Relaxed structures from a DFT study of these cases:
- ZrCl4 adsorbed on a full inhibitor layer of aniline (bound by aniline → C6H6N* + ½ H2; 2.0 per nm²) on bare W(110)
- the reaction ZrCl4 → ZrCl3* + Cl* at a full inhibitor layer of aniline (bound by aniline → C6H6N* + ½ H2; 2.0 per nm²) on bare W(110)
- ZrCl4 adsorbed on a full inhibitor layer of aniline (bound by aniline → C6H6N* + ½ H2; 2.0 per nm²), less one molecule per cell, on bare W(110)
- the reaction ZrCl4 → ZrCl3* + Cl* at a full inhibitor layer of aniline (bound by aniline → C6H6N* + ½ H2; 2.0 per nm²), less one molecule per cell, on bare W(110)

They can include metastable forms and reference structures, such as a clean host or a free molecule. Learned potentials proposed many of the starting structures, and made any amorphous part.

A slab (C18Cl4H18N3W84Zr), relaxed in r2SCAN+rVV10 with the first 42 atoms held:
128
Lattice="12.9382 0 0 -5.9863 11.47 0 0 0 25" pbc="T T F"
W 3.862 0.273 6
W 11.586 0.819 6
W 6.373 1.365 6
W 1.159 1.912 6
W 8.883 2.458 6
W 3.669 3.004 6
W -1.545 3.55 6
W 6.179 4.096 6
W 0.965 4.643 6
W 8.69 5.189 6
W 3.476 5.735 6
W -1.738 6.281 6
W 5.986 6.827 6
W 0.772 7.374 6
W 8.497 7.92 6
W 3.283 8.466 6
W -1.931 9.012 6
W 5.793 9.558 6
W 0.579 10.104 6
W -4.635 10.651 6
W 3.09 11.197 6
W 0 0 8.235
W 7.724 0.546 8.235
W 2.51 1.092 8.235
W 10.235 1.639 8.235
W 5.021 2.185 8.235
W -0.193 2.731 8.235
W 7.531 3.277 8.235
W 2.317 3.823 8.235
W 10.042 4.37 8.235
W 4.828 4.916 8.235
W -0.386 5.462 8.235
W 7.338 6.008 8.235
W 2.124 6.554 8.235
W -3.09 7.101 8.235
W 4.635 7.647 8.235
W -0.579 8.193 8.235
W 7.145 8.739 8.235
W 1.931 9.285 8.235
W -3.283 9.832 8.235
W 4.441 10.378 8.235
W -0.772 10.924 8.235
W 6.183 4.079 10.449
W 8.691 5.202 10.448
W 3.472 5.735 10.441
W 8.488 7.948 10.442
W 3.845 0.266 10.482
W 11.585 0.815 10.481
W 6.359 1.335 10.486
W 1.172 1.904 10.471
W 8.869 2.46 10.459
W 3.678 3.011 10.452
W -1.562 3.547 10.467
W 0.963 4.636 10.474
W -1.705 6.268 10.459
W 5.978 6.831 10.454
W 0.777 7.378 10.477
W 3.288 8.487 10.495
W -1.945 9.005 10.506
W 5.793 9.587 10.473
W 0.577 10.097 10.471
W -4.633 10.652 10.466
W 3.091 11.204 10.509
W 7.53 3.314 12.546
W 2.539 1.061 12.63
W -0.388 5.444 12.647
W 7.372 5.954 12.623
W -3.102 6.983 12.588
W 4.707 7.668 12.581
W 7.154 8.712 12.581
W 7.62 0.581 12.722
W 10.202 1.628 12.681
W 4.96 2.222 12.682
W -0.159 2.731 12.7
W 2.335 3.827 12.718
W 10.105 4.351 12.722
W 4.873 4.971 12.66
W 2.189 6.529 12.702
W -0.513 8.177 12.711
W 1.908 9.279 12.662
W -0.808 10.947 12.686
W -5.955 11.427 12.713
W 4.446 10.426 12.829
W -3.261 9.824 12.856
N 10.158 3.036 14.412
N -0.586 6.834 14.394
C 8.608 7.019 14.468
C 11.215 2.111 14.592
C 4.038 6.397 14.555
C -1.89 7.349 14.609
C 8.444 8.496 14.595
C 0.579 1.378 14.674
C -3.006 6.427 14.683
C 10.722 0.719 14.762
C -0.338 2.516 14.829
C 4.151 3.916 14.758
C 1.975 5.117 14.848
C 4.83 5.187 14.824
H 7.763 6.39 14.819
H 4.567 7.327 14.84
Cl 3.002 9.682 14.817
C 0.162 0.029 14.924
N 4.969 2.766 14.884
C 2.699 3.857 14.887
C 2.601 6.413 14.856
C 5.74 11.144 14.861
H 1.609 1.548 14.965
H 9.369 2.851 15.023
C -2.069 8.739 14.972
H 7.47 8.819 14.996
Cl 7.604 1.453 15.133
H 5.906 3.126 15.062
H 0.097 7.094 15.102
C -3.368 9.289 15.052
H 0.961 5.06 15.221
H 10.067 5.462 15.164
Zr 5.161 0.625 15.31
H 5.471 10.213 15.346
H 9.845 0.603 15.389
H 5.749 5.261 15.396
H -5.123 10.838 15.399
H 2.302 3.081 15.53
H 2.213 7.204 15.489
H -1.244 9.24 15.467
H -0.122 3.284 15.565
H -3.505 10.152 15.688
Cl 3.174 0.764 16.701
Cl 0.229 10.51 16.841

A slab (C18Cl4H18N3W84Zr), relaxed in r2SCAN+rVV10 with the first 42 atoms held:
128
Lattice="12.9382 0 0 -5.9863 11.47 0 0 0 25" pbc="T T F"
W 3.862 0.273 6
W 11.586 0.819 6
W 6.373 1.365 6
W 1.159 1.912 6
W 8.883 2.458 6
W 3.669 3.004 6
W -1.545 3.55 6
W 6.179 4.096 6
W 0.965 4.643 6
W 8.69 5.189 6
W 3.476 5.735 6
W -1.738 6.281 6
W 5.986 6.827 6
W 0.772 7.374 6
W 8.497 7.92 6
W 3.283 8.466 6
W -1.931 9.012 6
W 5.793 9.558 6
W 0.579 10.104 6
W -4.635 10.651 6
W 3.09 11.197 6
W 0 0 8.235
W 7.724 0.546 8.235
W 2.51 1.092 8.235
W 10.235 1.639 8.235
W 5.021 2.185 8.235
W -0.193 2.731 8.235
W 7.531 3.277 8.235
W 2.317 3.823 8.235
W 10.042 4.37 8.235
W 4.828 4.916 8.235
W -0.386 5.462 8.235
W 7.338 6.008 8.235
W 2.124 6.554 8.235
W -3.09 7.101 8.235
W 4.635 7.647 8.235
W -0.579 8.193 8.235
W 7.145 8.739 8.235
W 1.931 9.285 8.235
W -3.283 9.832 8.235
W 4.441 10.378 8.235
W -0.772 10.924 8.235
W 6.384 1.366 10.444
W 3.854 0.265 10.482
W 11.59 0.828 10.472
W 1.16 1.882 10.467
W 8.867 2.474 10.458
W 3.661 3.015 10.471
W -1.57 3.538 10.462
W 6.175 4.084 10.458
W 0.954 4.625 10.477
W 8.682 5.192 10.49
W 3.469 5.762 10.46
W -1.721 6.283 10.477
W 5.973 6.812 10.471
W 0.787 7.379 10.474
W 8.49 7.927 10.464
W 3.29 8.467 10.485
W -1.937 8.984 10.451
W 5.794 9.564 10.509
W 0.57 10.081 10.461
W -4.63 10.653 10.462
W 3.09 11.22 10.481
W -0.762 10.857 12.547
W 7.729 0.523 12.605
W 2.325 3.833 12.583
W -0.401 5.411 12.585
W 7.308 5.987 12.635
W 7.165 8.669 12.592
W 1.929 9.291 12.638
W 2.545 1.074 12.685
W 10.213 1.65 12.709
W 5.027 2.106 12.665
W -0.157 2.715 12.717
W 7.452 3.254 12.723
W 10.074 4.351 12.679
W 4.789 4.974 12.678
W 2.106 6.588 12.667
W -3.279 9.812 12.716
W 4.524 10.419 12.666
W -5.937 11.462 12.738
W -3.118 7.027 12.753
W 4.62 7.67 12.767
W -0.573 8.172 12.812
N 10.135 3.175 14.448
N 3.886 1.371 14.454
C -1.563 9.616 14.542
C 4.091 3.766 14.611
C 6.334 4.795 14.602
C 11.146 2.221 14.684
C -1.713 7.148 14.727
C -3.779 8.537 14.735
C 10.625 0.871 14.813
C 4.701 2.467 14.776
C 4.896 4.937 14.837
C -3.003 9.755 14.849
C 5.596 11.237 14.766
H 4.225 0.529 14.901
C 0.488 1.428 14.92
C 6.135 2.347 14.865
C -0.392 2.582 14.888
C 7.007 3.51 14.888
H 3.045 3.794 14.938
H 6.91 5.687 14.915
C -3.171 7.206 14.888
H -0.94 10.451 14.903
Cl 1.932 10.689 14.868
C 0.039 0.077 14.977
H 9.295 2.955 14.971
C -0.876 8.344 14.951
Cl 1.627 5.76 15.125
H -1.266 6.23 15.113
H 8.115 8.586 15.07
H 6.531 1.405 15.224
H 1.507 1.607 15.245
Cl 4.548 8.055 15.226
H 5.28 10.288 15.19
H 9.739 0.747 15.425
H 4.505 5.757 15.417
H -5.299 10.804 15.419
H -0.15 3.441 15.505
H 9.284 6.48 15.531
Zr 1.792 8.201 15.482
H -3.337 10.555 15.501
H 7.779 3.538 15.657
N -0.085 8.384 16.122
H -0.589 8.458 16.999
Cl 2.511 8.542 17.77

A slab (C18H18N3W84), relaxed in r2SCAN+rVV10 with the first 42 atoms held:
123
Lattice="12.9382 0 0 -5.9863 11.47 0 0 0 22.5" pbc="T T F"
W 3.862 0.273 6
W 11.586 0.819 6
W 6.373 1.365 6
W 1.159 1.912 6
W 8.883 2.458 6
W 3.669 3.004 6
W -1.545 3.55 6
W 6.179 4.096 6
W 0.965 4.643 6
W 8.69 5.189 6
W 3.476 5.735 6
W -1.738 6.281 6
W 5.986 6.827 6
W 0.772 7.374 6
W 8.497 7.92 6
W 3.283 8.466 6
W -1.931 9.012 6
W 5.793 9.558 6
W 0.579 10.104 6
W -4.635 10.651 6
W 3.09 11.197 6
W 0 0 8.235
W 7.724 0.546 8.235
W 2.51 1.092 8.235
W 10.235 1.639 8.235
W 5.021 2.185 8.235
W -0.193 2.731 8.235
W 7.531 3.277 8.235
W 2.317 3.823 8.235
W 10.042 4.37 8.235
W 4.828 4.916 8.235
W -0.386 5.462 8.235
W 7.338 6.008 8.235
W 2.124 6.554 8.235
W -3.09 7.101 8.235
W 4.635 7.647 8.235
W -0.579 8.193 8.235
W 7.145 8.739 8.235
W 1.931 9.285 8.235
W -3.283 9.832 8.235
W 4.441 10.378 8.235
W -0.772 10.924 8.235
W 6.386 1.361 10.441
W 3.456 5.746 10.445
W 3.849 0.272 10.481
W 11.589 0.824 10.482
W 1.156 1.88 10.48
W 8.866 2.488 10.453
W 3.659 3.009 10.482
W -1.572 3.536 10.476
W 6.17 4.083 10.463
W 0.938 4.605 10.472
W 8.687 5.194 10.503
W -1.736 6.281 10.487
W 5.977 6.821 10.467
W 0.791 7.368 10.452
W 8.497 7.926 10.474
W 3.297 8.493 10.479
W -1.944 8.993 10.465
W 5.802 9.578 10.499
W 0.583 10.072 10.466
W -4.622 10.655 10.477
W 3.089 11.207 10.485
W 2.135 6.543 12.542
W 7.7 0.499 12.586
W 2.297 3.857 12.623
W -0.401 5.394 12.62
W 7.313 6.03 12.64
W 4.628 7.676 12.62
W 7.15 8.684 12.602
W -0.71 10.896 12.557
W 2.537 1.097 12.695
W 10.187 1.639 12.678
W 5.022 2.118 12.679
W -0.163 2.702 12.744
W 7.438 3.262 12.699
W 10.085 4.361 12.703
W 4.754 4.988 12.679
W -0.551 8.12 12.685
W 1.939 9.329 12.738
W -3.248 9.791 12.72
W 4.446 10.398 12.739
W -5.949 11.432 12.743
W -3.123 7.038 12.811
N 10.048 3.072 14.436
N 0.862 8.431 14.446
N 3.814 1.546 14.484
C -1.248 9.665 14.52
C 6.298 4.934 14.56
C 11.029 2.093 14.692
C 4.02 3.982 14.684
H -0.62 10.561 14.74
C 10.525 0.722 14.793
C 4.624 2.659 14.785
H 6.925 5.82 14.816
C -1.253 7.205 14.804
H 1.285 7.589 14.839
C -0.505 8.443 14.809
C 5.531 11.111 14.769
H 4.178 0.718 14.941
C 0.397 1.329 14.943
C -0.51 2.462 14.907
C 6.058 2.502 14.872
H 9.18 2.87 14.921
C 6.958 3.642 14.861
C 4.876 5.141 14.851
C -3.392 8.493 14.885
C -2.681 9.749 14.856
H 2.982 4.053 15.04
C -2.715 7.202 14.966
C 6.923 11.442 14.993
H -0.732 6.294 15.115
H 6.434 1.551 15.238
H 5.223 10.137 15.156
H 1.409 1.53 15.275
H -4.404 8.507 15.283
H 9.608 0.555 15.352
H 4.526 6.026 15.368
H -5.347 10.704 15.416
H -0.294 3.31 15.549
H -3.018 10.546 15.512
H 7.729 3.68 15.632
H -3.155 6.442 15.601

A slab (C18Cl4H18N3W84Zr), relaxed in r2SCAN+rVV10 with the first 42 atoms held:
128
Lattice="12.9382 0 0 -5.9863 11.47 0 0 0 25" pbc="T T F"
W 3.862 0.273 6
W 11.586 0.819 6
W 6.373 1.365 6
W 1.159 1.912 6
W 8.883 2.458 6
W 3.669 3.004 6
W -1.545 3.55 6
W 6.179 4.096 6
W 0.965 4.643 6
W 8.69 5.189 6
W 3.476 5.735 6
W -1.738 6.281 6
W 5.986 6.827 6
W 0.772 7.374 6
W 8.497 7.92 6
W 3.283 8.466 6
W -1.931 9.012 6
W 5.793 9.558 6
W 0.579 10.104 6
W -4.635 10.651 6
W 3.09 11.197 6
W 0 0 8.235
W 7.724 0.546 8.235
W 2.51 1.092 8.235
W 10.235 1.639 8.235
W 5.021 2.185 8.235
W -0.193 2.731 8.235
W 7.531 3.277 8.235
W 2.317 3.823 8.235
W 10.042 4.37 8.235
W 4.828 4.916 8.235
W -0.386 5.462 8.235
W 7.338 6.008 8.235
W 2.124 6.554 8.235
W -3.09 7.101 8.235
W 4.635 7.647 8.235
W -0.579 8.193 8.235
W 7.145 8.739 8.235
W 1.931 9.285 8.235
W -3.283 9.832 8.235
W 4.441 10.378 8.235
W -0.772 10.924 8.235
W 6.387 1.357 10.446
W 0.562 10.084 10.444
W 3.848 0.268 10.488
W 11.586 0.823 10.47
W 1.161 1.883 10.473
W 8.866 2.483 10.451
W 3.665 3.006 10.472
W -1.566 3.548 10.461
W 6.168 4.082 10.454
W 0.956 4.62 10.484
W 8.685 5.197 10.495
W 3.465 5.748 10.461
W -1.729 6.287 10.475
W 5.974 6.819 10.477
W 0.781 7.358 10.469
W 8.498 7.929 10.461
W 3.296 8.472 10.453
W -1.939 8.988 10.469
W 5.797 9.573 10.505
W -4.633 10.646 10.475
W 3.087 11.223 10.477
W 7.709 0.492 12.608
W 2.28 3.858 12.626
W -0.385 5.379 12.611
W 7.33 5.972 12.597
W 7.155 8.71 12.638
W 1.968 9.285 12.606
W -0.714 10.847 12.578
W 2.534 1.1 12.697
W 10.199 1.663 12.676
W 5.031 2.111 12.658
W -0.179 2.666 12.723
W 7.45 3.243 12.707
W 10.113 4.365 12.686
W 4.783 4.942 12.697
W 2.161 6.642 12.66
W 4.613 7.628 12.685
W -3.298 9.809 12.714
W 4.424 10.443 12.709
W -5.965 11.439 12.748
W -3.114 7.034 12.755
W -0.573 8.186 12.779
N 10.118 3.137 14.435
N 3.901 1.423 14.453
C 6.404 4.79 14.584
Cl 1.285 5.386 14.604
C -1.466 9.62 14.563
C 11.102 2.158 14.668
C 10.565 0.809 14.777
C 6.173 2.347 14.833
C 4.737 2.511 14.775
C 4.147 3.83 14.759
C -1.675 7.167 14.831
Cl 5.977 8.026 14.761
C 5.528 11.172 14.76
H 4.236 0.576 14.896
C 0.44 1.338 14.924
C -0.433 2.497 14.882
H 9.267 2.931 14.945
C 7.054 3.498 14.872
C 4.986 4.981 14.884
H 7.028 5.655 14.868
C -3.119 7.264 14.928
C -0.82 8.325 14.936
C -3.689 8.6 14.87
C -2.898 9.788 14.873
H -0.817 10.44 14.917
C 6.928 11.464 14.984
H 6.56 1.397 15.193
H 3.138 3.878 15.154
H -1.242 6.241 15.196
H 5.199 10.228 15.193
H 9.651 0.685 15.346
H 1.459 1.514 15.253
H 8.243 8.686 15.255
H 4.635 5.853 15.415
Zr 2.07 8.925 15.374
H -5.372 10.71 15.424
H -0.194 3.353 15.505
H 9.296 6.506 15.5
H -3.223 10.632 15.473
H 7.821 3.512 15.646
N 0.222 8.314 15.876
Cl 1.947 11.064 16.523
H -0.061 8.031 16.81
Cl 3.41 7.604 16.86

A slab (C12Cl4H12N2W84Zr), relaxed in r2SCAN+rVV10 with the first 42 atoms held:
115
Lattice="12.9382 0 0 -5.9863 11.47 0 0 0 22.5" pbc="T T F"
W 3.862 0.273 6
W 11.586 0.819 6
W 6.373 1.365 6
W 1.159 1.912 6
W 8.883 2.458 6
W 3.669 3.004 6
W -1.545 3.55 6
W 6.179 4.096 6
W 0.965 4.643 6
W 8.69 5.189 6
W 3.476 5.735 6
W -1.738 6.281 6
W 5.986 6.827 6
W 0.772 7.374 6
W 8.497 7.92 6
W 3.283 8.466 6
W -1.931 9.012 6
W 5.793 9.558 6
W 0.579 10.104 6
W -4.635 10.651 6
W 3.09 11.197 6
W 0 0 8.235
W 7.724 0.546 8.235
W 2.51 1.092 8.235
W 10.235 1.639 8.235
W 5.021 2.185 8.235
W -0.193 2.731 8.235
W 7.531 3.277 8.235
W 2.317 3.823 8.235
W 10.042 4.37 8.235
W 4.828 4.916 8.235
W -0.386 5.462 8.235
W 7.338 6.008 8.235
W 2.124 6.554 8.235
W -3.09 7.101 8.235
W 4.635 7.647 8.235
W -0.579 8.193 8.235
W 7.145 8.739 8.235
W 1.931 9.285 8.235
W -3.283 9.832 8.235
W 4.441 10.378 8.235
W -0.772 10.924 8.235
W 6.377 1.346 10.439
W 0.933 4.637 10.446
W 3.848 0.294 10.453
W 11.591 0.816 10.476
W 1.163 1.91 10.507
W 8.865 2.463 10.457
W 3.68 3.016 10.501
W -1.575 3.536 10.471
W 6.182 4.085 10.457
W 8.694 5.199 10.465
W 3.464 5.736 10.472
W -1.744 6.281 10.474
W 5.97 6.817 10.484
W 0.776 7.407 10.461
W 8.496 7.913 10.471
W 3.299 8.482 10.485
W -1.938 9.013 10.462
W 5.802 9.57 10.491
W 0.592 10.092 10.47
W -4.619 10.655 10.471
W 3.086 11.191 10.502
W 7.49 3.282 12.523
W -0.431 5.428 12.565
W 7.389 6.004 12.646
W 2.099 6.571 12.591
W -3.095 7.077 12.634
W 4.691 7.633 12.632
W 7.185 8.675 12.611
W -3.252 9.822 12.615
W -0.784 10.885 12.573
W 7.611 0.548 12.724
W 2.564 1.065 12.699
W 10.182 1.634 12.656
W 5.01 2.169 12.657
W -0.182 2.728 12.75
W 2.218 3.929 12.722
W 10.083 4.369 12.733
W -0.578 8.175 12.729
W 1.999 9.271 12.725
W 4.5 10.402 12.73
W -5.909 11.439 12.74
W 4.953 4.888 12.772
N 3.767 1.876 14.366
N 10.024 2.991 14.412
C 4.037 6.071 14.544
C 11.056 2.042 14.632
C 3.798 3.282 14.624
C 2.654 5.46 14.569
C 10.599 0.636 14.724
C 2.55 4.005 14.827
H 4.096 7.135 14.844
C 5.644 11.069 14.756
C 0.442 1.35 14.918
C -0.506 2.449 14.899
C 5.072 3.884 14.945
H 9.199 2.796 14.973
C 5.177 5.29 14.998
C -5.922 11.448 14.984
H 4.09 1.274 15.128
H 1.886 6.047 15.089
Zr 0.098 10.212 15.062
Cl -0.749 7.812 15.235
Cl 2.382 9.176 15.243
H 5.364 10.094 15.158
H 9.705 0.455 15.311
Cl 7.386 0.95 15.295
H 1.449 1.571 15.254
H 5.888 3.249 15.275
H 6.052 5.78 15.409
H -5.223 10.738 15.404
H -0.333 3.311 15.535
H 1.851 3.64 15.573
Cl -1.63 11.015 16.583

A slab (C12Cl4H12N2W84Zr), relaxed in r2SCAN+rVV10 with the first 42 atoms held:
115
Lattice="12.9382 0 0 -5.9863 11.47 0 0 0 22.5" pbc="T T F"
W 3.862 0.273 6
W 11.586 0.819 6
W 6.373 1.365 6
W 1.159 1.912 6
W 8.883 2.458 6
W 3.669 3.004 6
W -1.545 3.55 6
W 6.179 4.096 6
W 0.965 4.643 6
W 8.69 5.189 6
W 3.476 5.735 6
W -1.738 6.281 6
W 5.986 6.827 6
W 0.772 7.374 6
W 8.497 7.92 6
W 3.283 8.466 6
W -1.931 9.012 6
W 5.793 9.558 6
W 0.579 10.104 6
W -4.635 10.651 6
W 3.09 11.197 6
W 0 0 8.235
W 7.724 0.546 8.235
W 2.51 1.092 8.235
W 10.235 1.639 8.235
W 5.021 2.185 8.235
W -0.193 2.731 8.235
W 7.531 3.277 8.235
W 2.317 3.823 8.235
W 10.042 4.37 8.235
W 4.828 4.916 8.235
W -0.386 5.462 8.235
W 7.338 6.008 8.235
W 2.124 6.554 8.235
W -3.09 7.101 8.235
W 4.635 7.647 8.235
W -0.579 8.193 8.235
W 7.145 8.739 8.235
W 1.931 9.285 8.235
W -3.283 9.832 8.235
W 4.441 10.378 8.235
W -0.772 10.924 8.235
W 6.377 1.346 10.44
W 8.87 2.477 10.444
W 0.948 4.634 10.446
W 8.691 5.202 10.448
W -1.718 6.282 10.431
W 3.854 0.277 10.487
W 11.588 0.825 10.481
W 1.166 1.906 10.502
W 3.683 3.012 10.509
W -1.572 3.538 10.467
W 6.181 4.081 10.462
W 3.471 5.729 10.478
W 5.98 6.825 10.493
W 0.776 7.389 10.459
W 8.482 7.951 10.455
W 3.295 8.476 10.476
W -1.933 9.011 10.463
W 5.799 9.578 10.511
W 0.574 10.079 10.475
W -4.637 10.649 10.493
W 3.094 11.205 10.477
W 7.502 3.252 12.531
W -3.051 7.077 12.549
W 7.695 0.528 12.612
W -0.429 5.44 12.551
W 7.406 5.97 12.622
W 2.104 6.584 12.615
W 4.649 7.627 12.642
W 1.951 9.286 12.617
W -0.725 10.875 12.576
W 2.542 1.08 12.689
W 10.149 1.649 12.684
W 5.031 2.147 12.684
W -0.187 2.735 12.742
W 2.223 3.932 12.721
W 10.087 4.403 12.72
W 7.196 8.681 12.727
W -3.244 9.86 12.708
W 4.453 10.362 12.7
W 4.961 4.893 12.788
W -0.569 8.147 12.78
W -5.975 11.466 12.758
N 3.758 1.829 14.39
N 9.971 3.109 14.414
C 3.792 3.237 14.646
C 2.642 5.421 14.583
C 4.02 6.043 14.583
C 10.945 2.139 14.713
C 5.463 11.167 14.746
C 10.451 0.771 14.794
C 2.542 3.962 14.828
C 0.32 1.392 14.926
C -0.596 2.512 14.895
H 4.064 7.1 14.9
C 12.837 0.031 14.977
H 9.124 2.991 14.963
C 5.059 3.851 14.962
C 5.159 5.257 15.028
H 4.095 1.236 15.145
H 1.865 5.992 15.107
Zr -3.245 7.676 15.11
H 5.168 10.185 15.129
H 9.526 0.591 15.332
H 1.332 1.58 15.264
H 5.887 3.227 15.28
Cl -0.66 7.789 15.308
Cl 7.177 8.23 15.259
Cl -2.977 10.191 15.257
H -5.424 10.775 15.418
H -0.382 3.398 15.486
H 6.031 5.738 15.452
H 1.836 3.593 15.564
Cl 9.397 5.75 16.527

A slab (C12Cl4H12N2W84Zr), relaxed in r2SCAN+rVV10 with the first 42 atoms held:
115
Lattice="12.9382 0 0 -5.9863 11.47 0 0 0 22.5" pbc="T T F"
W 3.862 0.273 6
W 11.586 0.819 6
W 6.373 1.365 6
W 1.159 1.912 6
W 8.883 2.458 6
W 3.669 3.004 6
W -1.545 3.55 6
W 6.179 4.096 6
W 0.965 4.643 6
W 8.69 5.189 6
W 3.476 5.735 6
W -1.738 6.281 6
W 5.986 6.827 6
W 0.772 7.374 6
W 8.497 7.92 6
W 3.283 8.466 6
W -1.931 9.012 6
W 5.793 9.558 6
W 0.579 10.104 6
W -4.635 10.651 6
W 3.09 11.197 6
W 0 0 8.235
W 7.724 0.546 8.235
W 2.51 1.092 8.235
W 10.235 1.639 8.235
W 5.021 2.185 8.235
W -0.193 2.731 8.235
W 7.531 3.277 8.235
W 2.317 3.823 8.235
W 10.042 4.37 8.235
W 4.828 4.916 8.235
W -0.386 5.462 8.235
W 7.338 6.008 8.235
W 2.124 6.554 8.235
W -3.09 7.101 8.235
W 4.635 7.647 8.235
W -0.579 8.193 8.235
W 7.145 8.739 8.235
W 1.931 9.285 8.235
W -3.283 9.832 8.235
W 4.441 10.378 8.235
W -0.772 10.924 8.235
W 3.846 0.292 10.449
W 6.379 1.349 10.439
W 0.933 4.633 10.446
W 11.593 0.815 10.477
W 1.162 1.912 10.506
W 8.867 2.463 10.455
W 3.68 3.013 10.498
W -1.572 3.542 10.474
W 6.179 4.084 10.452
W 8.695 5.21 10.471
W 3.462 5.734 10.471
W -1.75 6.274 10.48
W 5.968 6.817 10.484
W 0.773 7.398 10.458
W 8.49 7.914 10.464
W 3.299 8.486 10.49
W -1.947 9.002 10.466
W 5.8 9.57 10.489
W 0.598 10.098 10.456
W -4.621 10.656 10.475
W 3.087 11.192 10.504
W 7.487 3.276 12.518
W -0.455 5.434 12.598
W 7.397 5.995 12.642
W 2.11 6.566 12.583
W 4.695 7.632 12.639
W -0.54 8.233 12.645
W 7.199 8.671 12.605
W -3.247 9.831 12.614
W -0.782 10.89 12.565
W 7.611 0.536 12.724
W 2.566 1.063 12.704
W 10.176 1.626 12.661
W 4.999 2.17 12.657
W -0.19 2.744 12.748
W 2.227 3.929 12.721
W 10.051 4.331 12.731
W -3.086 7.074 12.695
W 1.987 9.256 12.746
W 4.499 10.396 12.728
W -5.91 11.441 12.734
W 4.96 4.884 12.772
N 3.765 1.855 14.387
N 10.018 2.979 14.427
C 4.053 6.058 14.55
C 11.05 2.03 14.643
C 3.799 3.264 14.633
C 2.67 5.449 14.57
Cl -1.304 6.922 14.632
C 10.595 0.623 14.724
C 2.558 3.995 14.831
H 4.116 7.122 14.848
C 5.646 11.059 14.75
C 0.441 1.345 14.902
C -0.513 2.442 14.899
C 5.081 3.864 14.933
H 9.188 2.776 14.977
C 5.193 5.272 14.995
Zr 0.123 10.221 15.027
C -5.923 11.443 14.981
H 4.099 1.261 15.145
H 1.905 6.038 15.09
H 5.37 10.078 15.141
H 1.447 1.57 15.237
H 9.706 0.436 15.316
Cl 7.342 0.908 15.339
H 5.896 3.228 15.263
Cl 2.266 9.01 15.315
H 6.07 5.755 15.408
H -5.222 10.732 15.396
H -0.335 3.3 15.539
H 1.851 3.636 15.572
Cl -1.77 10.518 16.501
